Relaxed surfaces of Zr2Se3S3 (P21/m)

Miller indices refer to the conventional cell with roughly a = 5.3 Å, b = 3.7 Å, c = 19.0 Å, beta = 97.3°. A slab's termination, or an adsorbate's site, needn't be the most stable one. Unless it was free, the lattice is the bulk crystal's, which may come from another functional.

A (001) slab (6 S, 6 Se and 4 Zr atoms), relaxed in r2SCAN with the first 6 atoms held:
16
Lattice="3.7112 0 0 0 5.3552 0 0 0 30.4822" pbc="T T F"
Zr 0.928 1.338 11.756
S 2.783 0.309 13.315
S 2.783 2.375 13.306
Se 0.928 1.584 16.679
Se 0.928 3.929 16.652
Zr 2.783 2.768 18.317
S 0.928 2.981 7.506
S 0.928 5.048 7.504
Zr 2.783 4.015 9.059
S 2.783 1.338 9.916
S 0.928 4.016 10.899
Se 2.783 0.09 19.313
Se 0.928 2.77 20.321
Zr 0.928 0.092 21.318
Se 2.783 1.273 22.96
Se 2.783 4.281 22.979
